Relaxed structures from a DFT study of these cases:
- a 2-atom Au cluster on Rh(111)
- a single Au adatom on Rh(111)
- a 3-atom Au cluster on Rh(111)
- a 4-atom Au cluster on Rh(111)
- a 5-atom Au cluster on Rh(111)
- a 6-atom Au cluster on Rh(111)

They can include metastable forms and reference structures, such as a clean host or a free molecule. Learned potentials proposed many of the starting structures, and made any amorphous part.

A slab (Au4Rh64, net moment 1.2 μB), relaxed in r2SCAN+rVV10 with the first 32 atoms held:
68
Lattice="10.7147 0 0 5.3573 9.2792 0 0 0 25.1" pbc="T T F"
Rh 1.339 0.774 2
Rh 4.019 0.774 2
Rh 6.696 0.774 2
Rh 9.376 0.774 2
Rh 2.679 3.093 2
Rh 5.357 3.093 2
Rh 8.036 3.093 2
Rh 10.715 3.093 2
Rh 4.019 5.412 2
Rh 6.696 5.412 2
Rh 9.376 5.412 2
Rh 12.054 5.412 2
Rh 5.357 7.732 2
Rh 8.036 7.732 2
Rh 10.715 7.732 2
Rh 13.393 7.732 2
Rh 2.679 1.546 4.187
Rh 5.357 1.546 4.187
Rh 8.036 1.546 4.187
Rh 10.715 1.546 4.187
Rh 4.019 3.866 4.187
Rh 6.696 3.866 4.187
Rh 9.376 3.866 4.187
Rh 12.054 3.866 4.187
Rh 5.357 6.186 4.187
Rh 8.036 6.186 4.187
Rh 10.715 6.186 4.187
Rh 13.393 6.186 4.187
Rh 6.696 8.506 4.187
Rh 9.376 8.506 4.187
Rh 12.054 8.506 4.187
Rh 14.733 8.506 4.187
Rh 2.678 0 6.33
Rh 8.036 0.006 6.343
Rh 6.696 2.319 6.349
Rh 9.376 2.319 6.349
Rh 5.363 4.636 6.343
Rh 8.036 4.64 6.349
Rh 10.709 4.636 6.343
Rh 13.393 4.643 6.336
Rh 12.057 6.957 6.336
Rh 14.729 6.957 6.336
Rh 0.005 -0.001 6.352
Rh 5.351 -0.001 6.352
Rh 1.342 2.315 6.352
Rh 4.015 2.315 6.352
Rh 6.699 6.964 6.352
Rh 9.372 6.964 6.352
Rh 1.302 0.794 8.489
Rh 4.054 0.794 8.489
Rh 6.708 0.773 8.514
Rh 9.364 0.773 8.514
Rh 2.678 3.13 8.508
Rh 5.362 3.103 8.514
Rh 8.036 3.093 8.505
Rh 10.709 3.103 8.514
Rh 4.016 5.414 8.493
Rh 6.691 5.403 8.514
Rh 9.381 5.403 8.514
Rh 12.056 5.414 8.493
Rh 5.325 7.714 8.508
Rh 8.036 7.69 8.489
Rh 10.746 7.714 8.508
Rh 13.393 7.73 8.494
Au 2.678 1.695 10.696
Au 6.567 8.431 10.695
Au 9.504 8.431 10.696
Au 2.678 -0.001 12.774

A slab (Au4Rh64), relaxed in RPBE with the first 32 atoms held:
68
Lattice="10.9002 0 0 5.4501 9.4399 0 0 0 25.5347" pbc="T T F"
Rh 1.362 0.787 2.035
Rh 4.088 0.787 2.035
Rh 6.812 0.787 2.035
Rh 9.538 0.787 2.035
Rh 2.725 3.147 2.035
Rh 5.45 3.147 2.035
Rh 8.175 3.147 2.035
Rh 10.9 3.147 2.035
Rh 4.088 5.506 2.035
Rh 6.812 5.506 2.035
Rh 9.538 5.506 2.035
Rh 12.262 5.506 2.035
Rh 5.45 7.866 2.035
Rh 8.175 7.866 2.035
Rh 10.9 7.866 2.035
Rh 13.625 7.866 2.035
Rh 2.725 1.573 4.259
Rh 5.45 1.573 4.259
Rh 8.175 1.573 4.259
Rh 10.9 1.573 4.259
Rh 4.088 3.933 4.259
Rh 6.812 3.933 4.259
Rh 9.538 3.933 4.259
Rh 12.262 3.933 4.259
Rh 5.45 6.293 4.259
Rh 8.175 6.293 4.259
Rh 10.9 6.293 4.259
Rh 13.625 6.293 4.259
Rh 6.812 8.653 4.259
Rh 9.538 8.653 4.259
Rh 12.262 8.653 4.259
Rh 14.988 8.653 4.259
Rh 2.725 0 6.438
Rh 8.175 0.005 6.44
Rh 6.811 2.359 6.445
Rh 9.539 2.359 6.445
Rh 5.454 4.717 6.44
Rh 8.175 4.721 6.445
Rh 10.896 4.717 6.44
Rh 13.625 4.722 6.439
Rh 12.265 7.079 6.439
Rh 14.986 7.079 6.439
Rh 0.007 -0.001 6.456
Rh 5.443 -0.001 6.456
Rh 1.366 2.354 6.456
Rh 4.083 2.354 6.456
Rh 6.816 7.086 6.456
Rh 9.534 7.086 6.456
Rh 1.325 0.808 8.634
Rh 4.125 0.808 8.634
Rh 6.827 0.788 8.64
Rh 9.524 0.788 8.64
Rh 8.175 3.146 8.632
Rh 5.459 3.158 8.64
Rh 10.891 3.158 8.64
Rh 4.086 5.507 8.625
Rh 6.807 5.493 8.64
Rh 9.543 5.493 8.64
Rh 12.264 5.507 8.625
Rh 8.175 7.823 8.634
Rh 13.625 7.865 8.625
Rh 2.725 3.181 8.65
Rh 5.42 7.849 8.65
Rh 10.93 7.849 8.65
Au 2.725 1.726 10.898
Au 6.681 8.577 10.898
Au 9.67 8.577 10.898
Au 2.725 0 13.044

A slab (Au5Rh64), relaxed in PBEsol with the first 32 atoms held:
69
Lattice="10.692 0 0 5.346 9.2596 0 0 0 25.047" pbc="T T F"
Rh 1.336 0.772 1.996
Rh 4.01 0.772 1.996
Rh 6.682 0.772 1.996
Rh 9.356 0.772 1.996
Rh 2.673 3.087 1.996
Rh 5.346 3.087 1.996
Rh 8.019 3.087 1.996
Rh 10.692 3.087 1.996
Rh 4.01 5.401 1.996
Rh 6.682 5.401 1.996
Rh 9.356 5.401 1.996
Rh 12.028 5.401 1.996
Rh 5.346 7.716 1.996
Rh 8.019 7.716 1.996
Rh 10.692 7.716 1.996
Rh 13.365 7.716 1.996
Rh 2.673 1.543 4.178
Rh 5.346 1.543 4.178
Rh 8.019 1.543 4.178
Rh 10.692 1.543 4.178
Rh 4.01 3.858 4.178
Rh 6.682 3.858 4.178
Rh 9.356 3.858 4.178
Rh 12.028 3.858 4.178
Rh 5.346 6.173 4.178
Rh 8.019 6.173 4.178
Rh 10.692 6.173 4.178
Rh 13.365 6.173 4.178
Rh 6.682 8.488 4.178
Rh 9.356 8.488 4.178
Rh 12.028 8.488 4.178
Rh 14.702 8.488 4.178
Rh 5.34 0.001 6.341
Rh 8.019 0.004 6.325
Rh 1.338 2.315 6.324
Rh 4.011 2.312 6.33
Rh 6.682 2.316 6.333
Rh 9.353 2.315 6.325
Rh 2.675 4.629 6.32
Rh 5.349 4.631 6.331
Rh 8.015 4.636 6.341
Rh 10.69 4.629 6.321
Rh 4.011 6.945 6.324
Rh 6.689 6.948 6.337
Rh 9.355 6.946 6.337
Rh 12.029 6.949 6.32
Rh 5.356 9.255 6.349
Rh 8.02 9.253 6.338
Rh 1.298 0.801 8.482
Rh 4.057 0.797 8.478
Rh 6.698 0.773 8.484
Rh 9.338 0.783 8.48
Rh 2.668 3.124 8.476
Rh 5.345 3.088 8.49
Rh 8.026 3.074 8.484
Rh 10.688 3.092 8.472
Rh 6.685 5.349 8.478
Rh 3.976 5.389 8.476
Rh 9.389 5.37 8.489
Rh 12.027 5.403 8.461
Rh 5.303 7.737 8.481
Rh 8.027 7.712 8.458
Rh 10.737 7.704 8.489
Rh 13.36 7.718 8.472
Au 2.676 1.615 10.662
Au 5.287 6.138 10.662
Au 8.072 6.101 10.7
Au 9.447 8.48 10.7
Au 6.61 8.532 10.774

A slab (Au5Rh64), relaxed in PBEsol with the first 32 atoms held:
69
Lattice="10.692 0 0 5.346 9.2596 0 0 0 25.047" pbc="T T F"
Rh 1.336 0.772 1.996
Rh 4.01 0.772 1.996
Rh 6.682 0.772 1.996
Rh 9.356 0.772 1.996
Rh 2.673 3.087 1.996
Rh 5.346 3.087 1.996
Rh 8.019 3.087 1.996
Rh 10.692 3.087 1.996
Rh 4.01 5.401 1.996
Rh 6.682 5.401 1.996
Rh 9.356 5.401 1.996
Rh 12.028 5.401 1.996
Rh 5.346 7.716 1.996
Rh 8.019 7.716 1.996
Rh 10.692 7.716 1.996
Rh 13.365 7.716 1.996
Rh 2.673 1.543 4.178
Rh 5.346 1.543 4.178
Rh 8.019 1.543 4.178
Rh 10.692 1.543 4.178
Rh 4.01 3.858 4.178
Rh 6.682 3.858 4.178
Rh 9.356 3.858 4.178
Rh 12.028 3.858 4.178
Rh 5.346 6.173 4.178
Rh 8.019 6.173 4.178
Rh 10.692 6.173 4.178
Rh 13.365 6.173 4.178
Rh 6.682 8.488 4.178
Rh 9.356 8.488 4.178
Rh 12.028 8.488 4.178
Rh 14.702 8.488 4.178
Rh 2.671 0.001 6.329
Rh 8.023 0.001 6.338
Rh 1.337 2.316 6.323
Rh 4.008 2.318 6.33
Rh 6.677 2.314 6.318
Rh 9.358 2.316 6.333
Rh 5.349 4.632 6.339
Rh 8.02 4.63 6.325
Rh 10.694 4.63 6.333
Rh 13.366 4.635 6.33
Rh 4.012 6.945 6.328
Rh 6.684 6.943 6.339
Rh 12.031 6.943 6.337
Rh 9.355 6.951 6.318
Rh 10.703 9.255 6.329
Rh 16.036 9.258 6.331
Rh 8.017 3.068 8.42
Rh 9.373 5.415 8.42
Rh 9.366 0.741 8.506
Rh 1.348 0.767 8.473
Rh 4.012 0.772 8.471
Rh 6.677 0.767 8.489
Rh 2.684 3.082 8.472
Rh 5.318 3.074 8.495
Rh 10.728 3.068 8.489
Rh 4.002 5.404 8.483
Rh 6.646 5.424 8.495
Rh 12.062 5.411 8.506
Rh 5.341 7.724 8.484
Rh 8.018 7.749 8.494
Rh 10.695 7.726 8.489
Rh 13.365 7.718 8.478
Au 9.226 2.284 10.677
Au 6.704 3.737 10.662
Au 10.655 4.76 10.677
Au 8.137 6.218 10.662
Au 8.672 4.255 12.468

A slab (Au5Rh64, net moment 1.6 μB), relaxed in r2SCAN+rVV10 with the first 32 atoms held:
69
Lattice="10.7147 0 0 5.3573 9.2792 0 0 0 25.1" pbc="T T F"
Rh 1.339 0.774 2
Rh 4.019 0.774 2
Rh 6.696 0.774 2
Rh 9.376 0.774 2
Rh 2.679 3.093 2
Rh 5.357 3.093 2
Rh 8.036 3.093 2
Rh 10.715 3.093 2
Rh 4.019 5.412 2
Rh 6.696 5.412 2
Rh 9.376 5.412 2
Rh 12.054 5.412 2
Rh 5.357 7.732 2
Rh 8.036 7.732 2
Rh 10.715 7.732 2
Rh 13.393 7.732 2
Rh 2.679 1.546 4.187
Rh 5.357 1.546 4.187
Rh 8.036 1.546 4.187
Rh 10.715 1.546 4.187
Rh 4.019 3.866 4.187
Rh 6.696 3.866 4.187
Rh 9.376 3.866 4.187
Rh 12.054 3.866 4.187
Rh 5.357 6.186 4.187
Rh 8.036 6.186 4.187
Rh 10.715 6.186 4.187
Rh 13.393 6.186 4.187
Rh 6.696 8.506 4.187
Rh 9.376 8.506 4.187
Rh 12.054 8.506 4.187
Rh 14.733 8.506 4.187
Rh 8.034 0.004 6.346
Rh 1.339 2.318 6.34
Rh 4.019 2.316 6.347
Rh 9.371 2.319 6.346
Rh 2.68 4.639 6.337
Rh 5.361 4.641 6.347
Rh 10.711 4.637 6.339
Rh 4.019 6.96 6.34
Rh 12.054 6.963 6.339
Rh 5.349 0.001 6.358
Rh 6.695 2.321 6.355
Rh 8.031 4.646 6.358
Rh 6.703 6.963 6.351
Rh 9.372 6.961 6.352
Rh 5.367 9.274 6.368
Rh 8.036 9.271 6.351
Rh 1.301 0.802 8.504
Rh 4.063 0.799 8.501
Rh 6.708 0.773 8.518
Rh 9.358 0.783 8.514
Rh 2.672 3.131 8.498
Rh 5.352 3.096 8.522
Rh 8.042 3.083 8.518
Rh 10.711 3.098 8.503
Rh 3.981 5.4 8.498
Rh 6.697 5.361 8.501
Rh 9.408 5.382 8.513
Rh 12.051 5.415 8.49
Rh 8.043 7.728 8.479
Rh 10.758 7.719 8.513
Rh 13.387 7.733 8.503
Rh 5.313 7.752 8.504
Au 2.677 1.631 10.701
Au 5.284 6.145 10.701
Au 8.092 6.103 10.738
Au 9.475 8.499 10.738
Au 6.613 8.554 10.812

A slab (Au5Rh64), relaxed in RPBE with the first 32 atoms held:
69
Lattice="10.9002 0 0 5.4501 9.4399 0 0 0 25.5347" pbc="T T F"
Rh 1.362 0.787 2.035
Rh 4.088 0.787 2.035
Rh 6.812 0.787 2.035
Rh 9.538 0.787 2.035
Rh 2.725 3.147 2.035
Rh 5.45 3.147 2.035
Rh 8.175 3.147 2.035
Rh 10.9 3.147 2.035
Rh 4.088 5.506 2.035
Rh 6.812 5.506 2.035
Rh 9.538 5.506 2.035
Rh 12.262 5.506 2.035
Rh 5.45 7.866 2.035
Rh 8.175 7.866 2.035
Rh 10.9 7.866 2.035
Rh 13.625 7.866 2.035
Rh 2.725 1.573 4.259
Rh 5.45 1.573 4.259
Rh 8.175 1.573 4.259
Rh 10.9 1.573 4.259
Rh 4.088 3.933 4.259
Rh 6.812 3.933 4.259
Rh 9.538 3.933 4.259
Rh 12.262 3.933 4.259
Rh 5.45 6.293 4.259
Rh 8.175 6.293 4.259
Rh 10.9 6.293 4.259
Rh 13.625 6.293 4.259
Rh 6.812 8.653 4.259
Rh 9.538 8.653 4.259
Rh 12.262 8.653 4.259
Rh 14.988 8.653 4.259
Rh 8.174 0.003 6.441
Rh 1.363 2.357 6.443
Rh 4.087 2.354 6.449
Rh 6.81 2.361 6.448
Rh 9.534 2.359 6.441
Rh 2.727 4.718 6.439
Rh 5.454 4.723 6.449
Rh 10.895 4.719 6.437
Rh 4.09 7.081 6.443
Rh 12.261 7.085 6.437
Rh 5.439 0.002 6.46
Rh 8.168 4.728 6.46
Rh 6.821 7.085 6.459
Rh 9.533 7.082 6.457
Rh 5.463 9.433 6.472
Rh 8.175 9.43 6.459
Rh 1.323 0.816 8.65
Rh 4.134 0.813 8.646
Rh 6.827 0.788 8.641
Rh 9.518 0.798 8.637
Rh 5.448 3.148 8.645
Rh 8.181 3.133 8.641
Rh 2.718 3.184 8.634
Rh 10.894 3.152 8.628
Rh 4.051 5.494 8.634
Rh 6.812 5.452 8.646
Rh 9.57 5.473 8.648
Rh 12.259 5.508 8.617
Rh 5.404 7.886 8.65
Rh 8.185 7.861 8.63
Rh 10.946 7.855 8.648
Rh 13.618 7.869 8.628
Au 2.723 1.674 10.902
Au 5.362 6.245 10.902
Au 8.239 6.193 10.937
Au 9.657 8.647 10.937
Au 6.727 8.703 11.013

A slab (Au5Rh64, net moment 1.3 μB), relaxed in r2SCAN+rVV10 with the first 32 atoms held:
69
Lattice="10.7147 0 0 5.3573 9.2792 0 0 0 25.1" pbc="T T F"
Rh 1.339 0.774 2
Rh 4.019 0.774 2
Rh 6.696 0.774 2
Rh 9.376 0.774 2
Rh 2.679 3.093 2
Rh 5.357 3.093 2
Rh 8.036 3.093 2
Rh 10.715 3.093 2
Rh 4.019 5.412 2
Rh 6.696 5.412 2
Rh 9.376 5.412 2
Rh 12.054 5.412 2
Rh 5.357 7.732 2
Rh 8.036 7.732 2
Rh 10.715 7.732 2
Rh 13.393 7.732 2
Rh 2.679 1.546 4.187
Rh 5.357 1.546 4.187
Rh 8.036 1.546 4.187
Rh 10.715 1.546 4.187
Rh 4.019 3.866 4.187
Rh 6.696 3.866 4.187
Rh 9.376 3.866 4.187
Rh 12.054 3.866 4.187
Rh 5.357 6.186 4.187
Rh 8.036 6.186 4.187
Rh 10.715 6.186 4.187
Rh 13.393 6.186 4.187
Rh 6.696 8.506 4.187
Rh 9.376 8.506 4.187
Rh 12.054 8.506 4.187
Rh 14.733 8.506 4.187
Rh 2.675 0.002 6.347
Rh 1.34 2.319 6.339
Rh 4.014 2.322 6.347
Rh 6.69 2.318 6.333
Rh 9.375 2.319 6.35
Rh 8.035 4.639 6.34
Rh 10.714 4.64 6.35
Rh 13.394 4.644 6.346
Rh 9.373 6.965 6.333
Rh 16.068 9.275 6.346
Rh 5.359 4.641 6.355
Rh 4.018 6.959 6.35
Rh 6.696 6.956 6.355
Rh 12.055 6.959 6.355
Rh 10.724 9.273 6.354
Rh 13.394 9.277 6.355
Rh 8.035 3.074 8.444
Rh 9.391 5.422 8.444
Rh 9.384 0.74 8.53
Rh 1.346 0.769 8.501
Rh 4.017 0.773 8.502
Rh 6.691 0.769 8.52
Rh 2.686 3.089 8.501
Rh 5.327 3.078 8.516
Rh 10.745 3.075 8.511
Rh 4.01 5.412 8.515
Rh 6.658 5.435 8.517
Rh 12.087 5.421 8.53
Rh 5.354 7.739 8.515
Rh 10.715 7.739 8.52
Rh 13.392 7.733 8.511
Rh 8.034 7.766 8.516
Au 9.248 2.268 10.713
Au 6.699 3.737 10.695
Au 10.695 4.775 10.713
Au 8.149 6.249 10.695
Au 8.688 4.263 12.493

A slab (Au5Rh64), relaxed in RPBE with the first 32 atoms held:
69
Lattice="10.9002 0 0 5.4501 9.4399 0 0 0 25.5347" pbc="T T F"
Rh 1.362 0.787 2.035
Rh 4.088 0.787 2.035
Rh 6.812 0.787 2.035
Rh 9.538 0.787 2.035
Rh 2.725 3.147 2.035
Rh 5.45 3.147 2.035
Rh 8.175 3.147 2.035
Rh 10.9 3.147 2.035
Rh 4.088 5.506 2.035
Rh 6.812 5.506 2.035
Rh 9.538 5.506 2.035
Rh 12.262 5.506 2.035
Rh 5.45 7.866 2.035
Rh 8.175 7.866 2.035
Rh 10.9 7.866 2.035
Rh 13.625 7.866 2.035
Rh 2.725 1.573 4.259
Rh 5.45 1.573 4.259
Rh 8.175 1.573 4.259
Rh 10.9 1.573 4.259
Rh 4.088 3.933 4.259
Rh 6.812 3.933 4.259
Rh 9.538 3.933 4.259
Rh 12.262 3.933 4.259
Rh 5.45 6.293 4.259
Rh 8.175 6.293 4.259
Rh 10.9 6.293 4.259
Rh 13.625 6.293 4.259
Rh 6.812 8.653 4.259
Rh 9.538 8.653 4.259
Rh 12.262 8.653 4.259
Rh 14.988 8.653 4.259
Rh 2.721 0 6.447
Rh 4.086 2.363 6.447
Rh 6.808 2.36 6.436
Rh 12.261 2.361 6.44
Rh 8.176 4.719 6.447
Rh 13.625 4.725 6.447
Rh 4.089 7.079 6.444
Rh 9.535 7.084 6.436
Rh 10.91 9.434 6.446
Rh 16.346 9.438 6.447
Rh 8.178 0 6.454
Rh 9.538 2.361 6.454
Rh 5.454 4.722 6.458
Rh 10.899 4.72 6.454
Rh 6.813 7.076 6.458
Rh 12.265 7.078 6.454
Rh 1.373 0.781 8.63
Rh 4.088 0.786 8.63
Rh 6.805 0.779 8.646
Rh 2.735 3.141 8.63
Rh 8.172 3.125 8.589
Rh 4.077 5.509 8.641
Rh 9.555 5.521 8.589
Rh 5.443 7.874 8.641
Rh 10.903 7.878 8.645
Rh 13.624 7.867 8.637
Rh 9.546 0.755 8.669
Rh 5.421 3.133 8.656
Rh 10.934 3.127 8.655
Rh 6.773 5.529 8.661
Rh 12.294 5.515 8.669
Rh 8.172 7.899 8.656
Au 9.408 2.311 10.913
Au 6.816 3.804 10.896
Au 10.878 4.857 10.913
Au 8.29 6.355 10.896
Au 8.838 4.337 12.776

A slab (Au6Rh64), relaxed in PBEsol with the first 32 atoms held:
70
Lattice="10.692 0 0 5.346 9.2596 0 0 0 25.047" pbc="T T F"
Rh 1.336 0.772 1.996
Rh 4.01 0.772 1.996
Rh 6.682 0.772 1.996
Rh 9.356 0.772 1.996
Rh 2.673 3.087 1.996
Rh 5.346 3.087 1.996
Rh 8.019 3.087 1.996
Rh 10.692 3.087 1.996
Rh 4.01 5.401 1.996
Rh 6.682 5.401 1.996
Rh 9.356 5.401 1.996
Rh 12.028 5.401 1.996
Rh 5.346 7.716 1.996
Rh 8.019 7.716 1.996
Rh 10.692 7.716 1.996
Rh 13.365 7.716 1.996
Rh 2.673 1.543 4.178
Rh 5.346 1.543 4.178
Rh 8.019 1.543 4.178
Rh 10.692 1.543 4.178
Rh 4.01 3.858 4.178
Rh 6.682 3.858 4.178
Rh 9.356 3.858 4.178
Rh 12.028 3.858 4.178
Rh 5.346 6.173 4.178
Rh 8.019 6.173 4.178
Rh 10.692 6.173 4.178
Rh 13.365 6.173 4.178
Rh 6.682 8.488 4.178
Rh 9.356 8.488 4.178
Rh 12.028 8.488 4.178
Rh 14.702 8.488 4.178
Rh 0.001 0.001 6.326
Rh 2.678 0.003 6.337
Rh 5.342 0.003 6.337
Rh 8.02 0.001 6.325
Rh 1.346 2.31 6.347
Rh 4.01 2.31 6.337
Rh 6.675 2.31 6.347
Rh 9.356 2.315 6.328
Rh 2.673 4.63 6.325
Rh 5.347 4.63 6.325
Rh 8.02 4.63 6.328
Rh 10.693 4.63 6.328
Rh 4.01 6.945 6.321
Rh 6.684 6.945 6.325
Rh 12.029 6.945 6.326
Rh 9.356 6.955 6.347
Rh 1.294 0.794 8.48
Rh 4.01 0.772 8.468
Rh 6.727 0.794 8.48
Rh 9.356 0.773 8.485
Rh 2.633 3.113 8.48
Rh 5.388 3.114 8.48
Rh 8.037 3.097 8.481
Rh 10.676 3.097 8.481
Rh 4.011 5.433 8.474
Rh 6.684 5.402 8.485
Rh 9.357 5.383 8.481
Rh 12.028 5.401 8.485
Rh 5.321 7.702 8.474
Rh 8.018 7.668 8.48
Rh 10.695 7.668 8.481
Rh 13.393 7.702 8.474
Au 4.011 3.934 10.664
Au 6.619 8.451 10.664
Au 12.095 8.452 10.664
Au 2.596 1.589 10.768
Au 5.424 1.589 10.768
Au 9.357 8.399 10.768

A slab (Au6Rh64), relaxed in PBEsol with the first 32 atoms held:
70
Lattice="10.692 0 0 5.346 9.2596 0 0 0 25.047" pbc="T T F"
Rh 1.336 0.772 1.996
Rh 4.01 0.772 1.996
Rh 6.682 0.772 1.996
Rh 9.356 0.772 1.996
Rh 2.673 3.087 1.996
Rh 5.346 3.087 1.996
Rh 8.019 3.087 1.996
Rh 10.692 3.087 1.996
Rh 4.01 5.401 1.996
Rh 6.682 5.401 1.996
Rh 9.356 5.401 1.996
Rh 12.028 5.401 1.996
Rh 5.346 7.716 1.996
Rh 8.019 7.716 1.996
Rh 10.692 7.716 1.996
Rh 13.365 7.716 1.996
Rh 2.673 1.543 4.178
Rh 5.346 1.543 4.178
Rh 8.019 1.543 4.178
Rh 10.692 1.543 4.178
Rh 4.01 3.858 4.178
Rh 6.682 3.858 4.178
Rh 9.356 3.858 4.178
Rh 12.028 3.858 4.178
Rh 5.346 6.173 4.178
Rh 8.019 6.173 4.178
Rh 10.692 6.173 4.178
Rh 13.365 6.173 4.178
Rh 6.682 8.488 4.178
Rh 9.356 8.488 4.178
Rh 12.028 8.488 4.178
Rh 14.702 8.488 4.178
Rh 2.676 0.001 6.34
Rh 5.354 0.005 6.341
Rh 8.014 0.005 6.341
Rh 10.691 0.002 6.34
Rh 1.338 2.313 6.333
Rh 4.014 2.309 6.339
Rh 6.684 2.325 6.321
Rh 9.354 2.309 6.338
Rh 2.678 4.624 6.327
Rh 5.344 4.635 6.324
Rh 8.024 4.634 6.324
Rh 10.69 4.624 6.327
Rh 4.017 6.946 6.321
Rh 9.351 6.946 6.321
Rh 12.03 6.942 6.324
Rh 6.684 6.955 6.343
Rh 10.704 7.68 8.428
Rh 13.357 7.68 8.428
Rh 1.338 0.768 8.486
Rh 3.975 0.785 8.504
Rh 6.684 0.783 8.468
Rh 9.394 0.785 8.503
Rh 2.676 3.084 8.487
Rh 5.341 3.134 8.475
Rh 8.028 3.134 8.474
Rh 10.692 3.084 8.486
Rh 12.03 5.334 8.467
Rh 4.017 5.398 8.482
Rh 6.684 5.41 8.472
Rh 9.351 5.398 8.483
Rh 5.356 7.71 8.517
Rh 8.013 7.71 8.518
Au 5.298 1.703 10.686
Au 8.072 1.704 10.686
Au 12.031 6.791 10.655
Au 9.603 8.38 10.706
Au 14.459 8.38 10.705
Au 12.031 9.049 12.025

A slab (Au6Rh64, net moment 1.7 μB), relaxed in r2SCAN+rVV10 with the first 32 atoms held:
70
Lattice="10.7147 0 0 5.3573 9.2792 0 0 0 25.1" pbc="T T F"
Rh 1.339 0.774 2
Rh 4.019 0.774 2
Rh 6.696 0.774 2
Rh 9.376 0.774 2
Rh 2.679 3.093 2
Rh 5.357 3.093 2
Rh 8.036 3.093 2
Rh 10.715 3.093 2
Rh 4.019 5.412 2
Rh 6.696 5.412 2
Rh 9.376 5.412 2
Rh 12.054 5.412 2
Rh 5.357 7.732 2
Rh 8.036 7.732 2
Rh 10.715 7.732 2
Rh 13.393 7.732 2
Rh 2.679 1.546 4.187
Rh 5.357 1.546 4.187
Rh 8.036 1.546 4.187
Rh 10.715 1.546 4.187
Rh 4.019 3.866 4.187
Rh 6.696 3.866 4.187
Rh 9.376 3.866 4.187
Rh 12.054 3.866 4.187
Rh 5.357 6.186 4.187
Rh 8.036 6.186 4.187
Rh 10.715 6.186 4.187
Rh 13.393 6.186 4.187
Rh 6.696 8.506 4.187
Rh 9.376 8.506 4.187
Rh 12.054 8.506 4.187
Rh 14.733 8.506 4.187
Rh 0 0.002 6.342
Rh 8.036 0.002 6.342
Rh 9.375 2.32 6.35
Rh 2.678 4.638 6.342
Rh 5.358 4.638 6.342
Rh 8.037 4.639 6.35
Rh 10.714 4.639 6.35
Rh 4.018 6.959 6.338
Rh 6.698 6.959 6.342
Rh 12.052 6.959 6.342
Rh 2.685 0.003 6.351
Rh 5.351 0.003 6.351
Rh 1.349 2.314 6.367
Rh 4.018 2.313 6.351
Rh 6.688 2.314 6.367
Rh 9.375 6.97 6.367
Rh 1.296 0.794 8.504
Rh 4.018 0.773 8.489
Rh 6.74 0.794 8.504
Rh 9.375 0.772 8.515
Rh 2.639 3.12 8.504
Rh 5.397 3.12 8.504
Rh 8.051 3.101 8.515
Rh 10.7 3.101 8.515
Rh 4.018 5.445 8.497
Rh 6.696 5.413 8.515
Rh 9.375 5.396 8.515
Rh 12.055 5.413 8.515
Rh 5.33 7.717 8.497
Rh 8.032 7.685 8.504
Rh 10.718 7.685 8.504
Rh 13.421 7.717 8.497
Au 4.018 3.954 10.705
Au 6.621 8.462 10.705
Au 12.131 8.462 10.705
Au 2.593 1.596 10.807
Au 5.443 1.596 10.807
Au 9.376 8.407 10.807

A slab (Au6Rh64), relaxed in RPBE with the first 32 atoms held:
70
Lattice="10.9002 0 0 5.4501 9.4399 0 0 0 25.5347" pbc="T T F"
Rh 1.362 0.787 2.035
Rh 4.088 0.787 2.035
Rh 6.812 0.787 2.035
Rh 9.538 0.787 2.035
Rh 2.725 3.147 2.035
Rh 5.45 3.147 2.035
Rh 8.175 3.147 2.035
Rh 10.9 3.147 2.035
Rh 4.088 5.506 2.035
Rh 6.812 5.506 2.035
Rh 9.538 5.506 2.035
Rh 12.262 5.506 2.035
Rh 5.45 7.866 2.035
Rh 8.175 7.866 2.035
Rh 10.9 7.866 2.035
Rh 13.625 7.866 2.035
Rh 2.725 1.573 4.259
Rh 5.45 1.573 4.259
Rh 8.175 1.573 4.259
Rh 10.9 1.573 4.259
Rh 4.088 3.933 4.259
Rh 6.812 3.933 4.259
Rh 9.538 3.933 4.259
Rh 12.262 3.933 4.259
Rh 5.45 6.293 4.259
Rh 8.175 6.293 4.259
Rh 10.9 6.293 4.259
Rh 13.625 6.293 4.259
Rh 6.812 8.653 4.259
Rh 9.538 8.653 4.259
Rh 12.262 8.653 4.259
Rh 14.988 8.653 4.259
Rh 0.002 0.001 6.443
Rh 8.173 0.001 6.443
Rh 9.538 2.36 6.443
Rh 2.725 4.717 6.443
Rh 5.45 4.717 6.443
Rh 8.175 4.72 6.443
Rh 10.9 4.72 6.443
Rh 4.088 7.08 6.441
Rh 6.815 7.081 6.443
Rh 12.26 7.081 6.443
Rh 2.732 0.004 6.457
Rh 5.443 0.004 6.457
Rh 1.374 2.353 6.47
Rh 4.088 2.352 6.457
Rh 6.801 2.353 6.47
Rh 9.538 7.093 6.47
Rh 1.318 0.807 8.648
Rh 4.088 0.786 8.637
Rh 6.857 0.807 8.647
Rh 9.538 0.788 8.638
Rh 2.685 3.175 8.648
Rh 5.491 3.175 8.648
Rh 8.193 3.157 8.637
Rh 10.883 3.157 8.637
Rh 4.088 5.537 8.632
Rh 6.814 5.505 8.638
Rh 9.538 5.486 8.637
Rh 12.261 5.505 8.638
Rh 8.171 7.817 8.647
Rh 10.905 7.817 8.647
Rh 5.423 7.851 8.632
Rh 13.652 7.851 8.632
Au 4.088 4.036 10.904
Au 6.724 8.601 10.904
Au 12.352 8.602 10.904
Au 2.63 1.628 11.007
Au 5.545 1.628 11.007
Au 9.538 8.543 11.007
